Relaxed structures: Pm-3m TlBr(110) on C2/c LaNbO4(010)

4 cells of TlBr(110) on 3 of LaNbO4(010), with [001] along [102]; the film is strained by +2.3% and −4.5% in the plane and +1.1% along its normal. The learned potential PET-MAD placed the film on the substrate, for up to three pairs of terminations. DFT then relaxed up to 6 Å on each side of the interface, with the rest of the substrate held and the rest of the film rigid, and the same atoms of each slab alone.

The interface (28 Br, 24 La, 24 Nb, 96 O and 28 Tl atoms), relaxed in r2SCAN+rVV10:
200
Lattice="5.6009 5.5417 0 -9.977 5.5417 0 0 0 56" pbc="T T F"
O -5.12 4.471 7.322
O 0.072 4.471 7.322
O -7.044 6.632 7.321
O -1.852 6.632 7.321
O 3.341 6.632 7.321
O -4.712 10.012 7.322
La -3.693 2.777 8.203
La 1.5 2.777 8.203
La -3.284 8.318 8.203
Nb -6.085 5.549 8.431
Nb -0.892 5.549 8.431
Nb 4.3 5.549 8.431
O -0.052 1.27 9.226
O -7.325 4.278 9.224
O -2.132 4.278 9.224
O 3.06 4.278 9.224
O -4.836 6.812 9.226
O 0.356 6.812 9.226
O -4.649 4.208 10.036
O 0.544 4.208 10.036
O -7.513 6.88 10.035
O -2.321 6.88 10.035
O 2.872 6.88 10.035
O -4.241 9.75 10.036
Nb -8.679 5.544 10.794
Nb -3.486 5.544 10.794
Nb 1.706 5.544 10.794
La -1.093 2.775 11.122
La -5.877 8.316 11.122
La -0.684 8.316 11.122
O 0.113 0.822 11.963
O -7.498 4.721 11.965
O -2.306 4.721 11.965
O 2.887 4.721 11.965
O -4.671 6.364 11.963
O 0.521 6.364 11.963
O -2.514 1.942 13.003
O -4.867 3.599 13.003
O 0.325 3.599 13.003
O -7.298 7.484 13.003
O -2.105 7.484 13.003
O -4.459 9.141 13.003
La -6.082 5.542 13.87
La -0.89 5.542 13.87
La 4.303 5.542 13.87
Nb -3.69 2.771 14.17
Nb 1.502 2.771 14.17
Nb -3.282 8.312 14.17
O 0.368 1.461 14.987
O -2.556 4.08 14.987
O 2.637 4.08 14.987
O -4.417 7.003 14.987
O 0.776 7.003 14.987
O -2.147 9.622 14.987
O -2.229 1.461 15.728
O -5.152 4.08 15.728
O 0.041 4.08 15.728
O -7.013 7.003 15.728
O -1.82 7.003 15.728
O -4.744 9.622 15.728
Nb -1.094 2.771 16.545
Nb -5.878 8.312 16.545
Nb -0.686 8.312 16.545
La -8.679 5.542 16.846
La -3.486 5.542 16.846
La 1.706 5.542 16.846
O 0.083 1.942 17.712
O -2.271 3.599 17.712
O 2.922 3.599 17.712
O -4.702 7.484 17.712
O 0.491 7.484 17.712
O -1.863 9.141 17.712
O -4.906 4.713 18.737
O 0.287 4.713 18.737
O -7.259 6.37 18.737
O -2.067 6.37 18.737
O 3.126 6.37 18.737
O -4.497 10.255 18.737
La -3.69 2.771 19.603
La 1.502 2.771 19.603
La -3.282 8.312 19.603
Nb -6.082 5.542 19.903
Nb -0.89 5.542 19.903
Nb 4.303 5.542 19.903
O -0.164 1.31 20.721
O -7.217 4.232 20.721
O -2.025 4.232 20.721
O 3.168 4.232 20.721
O -4.948 6.851 20.721
O 0.245 6.851 20.721
O -4.621 4.232 21.461
O 0.572 4.232 21.461
O -7.544 6.851 21.461
O -2.352 6.851 21.461
O 2.841 6.851 21.461
O -4.213 9.774 21.461
Nb -8.679 5.542 22.279
Nb -3.486 5.542 22.279
Nb 1.706 5.542 22.279
La -1.094 2.771 22.579
La -5.878 8.312 22.579
La -0.686 8.312 22.579
O 0.121 0.829 23.445
O -7.502 4.713 23.445
O -2.309 4.713 23.445
O 2.883 4.713 23.445
O -4.663 6.37 23.445
O 0.53 6.37 23.445
O -7.319 7.481 24.445
O -2.52 1.951 24.522
O -4.856 3.584 24.513
O 0.326 3.617 24.483
O -2.113 7.465 24.478
O -4.452 9.146 24.474
La -6.064 5.534 25.316
La 4.28 5.551 25.336
La -0.88 5.539 25.37
Nb 1.499 2.759 25.638
Nb -3.277 8.315 25.642
Nb -3.687 2.775 25.711
O 0.284 1.472 26.394
O 2.702 4.053 26.436
O -4.484 7.023 26.433
O -2.078 9.619 26.39
O -2.498 4.087 26.473
O 0.731 7.001 26.485
O -7.178 7.013 27.11
O -1.952 7.038 27.232
O -4.606 9.594 27.197
O -2.338 1.483 27.286
O -5.025 4.061 27.252
O 0.169 4.062 27.258
Nb -5.911 8.298 27.863
Nb -1.075 2.776 28.028
Nb -0.685 8.318 27.998
La -8.663 5.536 28.213
La 1.731 5.53 28.417
La -3.495 5.593 28.363
O -0.027 1.736 29.093
O 3.165 3.757 29.1
O -5.115 7.191 29.073
O -1.675 9.381 29.075
O -2.061 3.824 29.181
O 0.277 7.284 29.187
Br -2.774 7.035 31.191
Br 3.354 6.284 31.261
Br 0.7 3.909 31.505
Tl -5.898 8.384 31.45
Tl -2.376 3.918 31.816
Br -5.901 5.051 31.767
Tl 0.19 7.401 31.804
Tl -9.068 6.26 31.874
Tl 2.107 5.168 34.216
Tl -4.289 6.421 34.284
Br -4.66 10.033 34.316
Br -7.538 7.297 34.477
Br -1.119 5.779 34.579
Tl -1.524 9.28 34.574
Tl -0.751 2.456 34.734
Br -3.947 3.055 34.706
Br 0.648 3.752 37.324
Tl -2.547 4.445 37.324
Br -5.741 5.138 37.324
Tl -8.935 5.83 37.324
Br 3.448 6.523 37.324
Tl 0.254 7.216 37.324
Br -2.941 7.909 37.324
Tl -6.135 8.601 37.324
Tl -0.753 2.367 40.148
Br -3.947 3.06 40.148
Tl 2.048 5.138 40.148
Br -1.147 5.83 40.148
Tl -4.341 6.523 40.148
Br -7.535 7.216 40.148
Tl -1.54 9.294 40.148
Br -4.735 9.987 40.148
Br 0.648 3.752 42.973
Tl -2.547 4.445 42.973
Br -5.741 5.138 42.973
Tl -8.935 5.83 42.973
Br 3.448 6.523 42.973
Tl 0.254 7.216 42.973
Br -2.941 7.909 42.973
Tl -6.135 8.601 42.973
Tl -0.747 2.373 45.866
Br -3.946 3.062 45.867
Tl 2.054 5.144 45.866
Br -1.145 5.832 45.867
Tl -4.335 6.53 45.866
Br -7.534 7.218 45.867
Tl -1.535 9.3 45.866
Br -4.734 9.989 45.867
Br 0.643 3.754 48.637
Tl -2.549 4.437 48.617
Br -5.746 5.139 48.637
Tl -8.938 5.822 48.617
Br 3.443 6.525 48.637
Tl 0.251 7.208 48.617
Br -2.946 7.91 48.637
Tl -6.138 8.593 48.617

The strained slab of Pm-3m TlBr(110) alone (28 Br and 28 Tl atoms), relaxed in r2SCAN+rVV10:
56
Lattice="5.6009 5.5417 0 -9.977 5.5417 0 0 0 30.24" pbc="T T F"
Br 0.657 3.764 6.669
Tl -2.537 4.446 6.717
Br -5.732 5.15 6.669
Tl -8.925 5.831 6.717
Br 3.457 6.535 6.669
Tl 0.264 7.216 6.717
Br -2.931 7.92 6.669
Tl -6.125 8.602 6.717
Tl -0.739 2.377 9.415
Br -3.935 3.069 9.41
Tl 2.062 5.147 9.415
Br -1.134 5.84 9.41
Tl -4.327 6.533 9.415
Br -7.523 7.225 9.41
Tl -1.526 9.304 9.415
Br -4.723 9.996 9.41
Br 0.659 3.762 12.291
Tl -2.535 4.455 12.291
Br -5.729 5.148 12.291
Tl -8.924 5.84 12.291
Br 3.46 6.533 12.291
Tl 0.266 7.226 12.291
Br -2.929 7.918 12.291
Tl -6.123 8.611 12.291
Tl -0.741 2.377 15.116
Br -3.935 3.07 15.116
Tl 2.06 5.148 15.116
Br -1.135 5.84 15.116
Tl -4.329 6.533 15.116
Br -7.523 7.226 15.116
Tl -1.528 9.304 15.116
Br -4.723 9.997 15.116
Br 0.659 3.762 17.94
Tl -2.535 4.455 17.94
Br -5.729 5.148 17.94
Tl -8.924 5.84 17.94
Br 3.46 6.533 17.94
Tl 0.266 7.226 17.94
Br -2.929 7.918 17.94
Tl -6.123 8.611 17.94
Tl -0.735 2.383 20.833
Br -3.934 3.071 20.834
Tl 2.066 5.154 20.833
Br -1.133 5.842 20.834
Tl -4.323 6.539 20.833
Br -7.522 7.228 20.834
Tl -1.523 9.31 20.833
Br -4.722 9.998 20.834
Br 0.654 3.764 23.604
Tl -2.537 4.447 23.585
Br -5.734 5.149 23.604
Tl -8.926 5.832 23.585
Br 3.455 6.535 23.604
Tl 0.263 7.217 23.585
Br -2.934 7.92 23.604
Tl -6.126 8.603 23.585
